Relaxed structures: Ni(001) on Sr-ended SrHfO3(101) (orthorhombic perovskite structure)

The metal film is strained to fit the substrate, and the learned potential PET-MAD placed it. DFT then relaxed the substrate's upper half and the film's two nearest planes, with the rest of the film rigid.

The substrate's slab alone (12 Hf, 36 O and 12 Sr atoms), relaxed in r2SCAN+rVV10:
60
Lattice="0 8.1393 0 -8.1563 0 0 0 0 28.6968" pbc="T T F"
O -6.122 2.038 5.5
O -1.865 6.107 5.634
O -4.033 4.129 5.71
O -4.033 8.087 5.711
Hf -6.05 0.064 5.914
Hf -6.05 4.012 5.914
Hf -2.015 4.103 5.939
Hf -2.015 8.111 5.939
O -8.111 0.047 6.132
O -2.011 2.037 6.119
O -8.111 4.029 6.132
O -6.13 6.108 6.062
Sr -4.105 6.106 7.646
Sr -8.143 6.106 7.68
O -5.844 0.319 7.849
Sr -8.049 2.038 7.774
O -5.843 3.756 7.849
Sr -3.907 2.037 7.861
O -2.255 4.36 7.866
O -2.254 7.851 7.866
O -1.764 2.035 9.518
O -5.722 6.105 9.631
O -8.105 4.385 9.659
O -8.106 7.824 9.66
Hf -6.075 0.005 9.916
Hf -1.977 0.008 9.923
Hf -6.074 4.066 9.915
Hf -1.978 4.063 9.923
O -6.416 2.035 10.115
O -4.029 0.301 10.154
O -4.029 3.768 10.154
O -2.215 6.104 10.237
Sr -4.141 6.105 11.824
Sr -0.015 6.104 11.783
O -1.753 0.316 11.936
O -1.762 3.753 11.935
O -6.276 4.373 11.942
O -6.292 7.843 11.943
Sr -8.021 2.033 12.047
Sr -3.903 2.036 11.975
O -5.728 2.035 13.711
O -1.583 6.105 13.733
O -4.02 4.458 13.826
O -4.022 7.748 13.803
Hf -1.987 0.013 14.017
Hf -6.061 4.093 14.03
Hf -1.983 4.062 14.018
Hf -6.063 8.122 14.029
O -8.093 3.671 14.14
O -8.097 0.389 14.179
O -2.422 2.036 14.18
O -6.383 6.105 14.369
Sr -4.008 6.13 15.802
Sr -4.127 2.032 15.923
Sr -0.221 6.118 15.861
O -5.878 0.32 16.034
Sr -7.829 2.062 15.954
O -5.914 3.73 16.032
O -2.053 4.389 16.012
O -2.104 7.808 16.012

The substrate's slab alone (12 Hf, 36 O and 12 Sr atoms), relaxed in r2SCAN+rVV10:
60
Lattice="0 8.1393 0 -8.1563 0 0 0 0 28.6968" pbc="T T F"
O -6.122 2.038 5.5
O -1.865 6.107 5.634
O -4.033 4.129 5.71
O -4.033 8.087 5.711
Hf -6.05 0.064 5.914
Hf -6.05 4.012 5.914
Hf -2.015 4.103 5.939
Hf -2.015 8.111 5.939
O -8.111 0.047 6.132
O -2.011 2.037 6.119
O -8.111 4.029 6.132
O -6.13 6.108 6.062
Sr -4.105 6.106 7.646
Sr -8.143 6.106 7.68
O -5.844 0.319 7.849
Sr -8.049 2.038 7.774
O -5.843 3.756 7.849
Sr -3.907 2.037 7.861
O -2.255 4.36 7.866
O -2.254 7.851 7.866
O -1.764 2.035 9.518
O -5.722 6.105 9.631
O -8.105 4.385 9.659
O -8.106 7.824 9.66
Hf -6.075 0.005 9.916
Hf -1.977 0.008 9.923
Hf -6.074 4.066 9.915
Hf -1.978 4.063 9.923
O -6.416 2.035 10.115
O -4.029 0.301 10.154
O -4.029 3.768 10.154
O -2.215 6.104 10.237
Sr -4.144 6.105 11.825
Sr -0.018 6.105 11.783
O -1.747 0.316 11.934
O -1.747 3.755 11.934
O -6.29 4.372 11.94
O -6.291 7.838 11.941
Sr -3.909 2.035 11.977
Sr -8.016 2.035 12.051
O -5.757 2.035 13.694
O -1.584 6.105 13.735
O -4.02 4.447 13.787
O -4.02 7.763 13.787
Hf -1.986 0.013 14.013
Hf -6.056 4.091 14.027
Hf -1.986 4.058 14.013
Hf -6.056 8.119 14.027
O -8.094 0.373 14.178
O -2.408 2.035 14.175
O -8.094 3.698 14.178
O -6.368 6.105 14.372
Sr -4.003 6.105 15.809
Sr -0.236 6.105 15.838
Sr -4.096 2.036 15.936
O -5.875 0.348 16.026
Sr -7.787 2.035 15.951
O -5.875 3.724 16.026
O -2.112 4.402 16.007
O -2.112 7.808 16.007

The strained film alone (40 Ni atoms), relaxed in r2SCAN+rVV10:
40
Lattice="0 8.1393 0 -8.1563 0 0 0 0 28.6968" pbc="T T F"
Ni -0.239 0.056 18.524
Ni -5.948 0.87 18.523
Ni -3.501 1.684 18.524
Ni -1.054 2.498 18.524
Ni -6.764 3.312 18.524
Ni -4.317 4.125 18.524
Ni -1.87 4.939 18.524
Ni -7.579 5.753 18.523
Ni -5.133 6.567 18.524
Ni -2.686 7.381 18.524
Ni -4.317 0.056 20.07
Ni -1.87 0.87 20.07
Ni -7.58 1.684 20.07
Ni -5.133 2.497 20.07
Ni -2.686 3.311 20.07
Ni -0.239 4.125 20.07
Ni -5.948 4.939 20.07
Ni -3.501 5.753 20.07
Ni -1.054 6.567 20.07
Ni -6.764 7.381 20.07
Ni -0.241 0.054 21.731
Ni -5.95 0.868 21.731
Ni -3.503 1.682 21.731
Ni -1.056 2.496 21.731
Ni -6.766 3.31 21.731
Ni -4.319 4.124 21.731
Ni -1.872 4.938 21.731
Ni -7.581 5.751 21.731
Ni -5.134 6.565 21.731
Ni -2.688 7.379 21.731
Ni -4.319 0.054 23.465
Ni -1.872 0.868 23.465
Ni -7.581 1.682 23.465
Ni -5.134 2.496 23.465
Ni -2.687 3.31 23.465
Ni -0.241 4.124 23.465
Ni -5.95 4.938 23.465
Ni -3.503 5.752 23.465
Ni -1.056 6.565 23.465
Ni -6.766 7.379 23.465
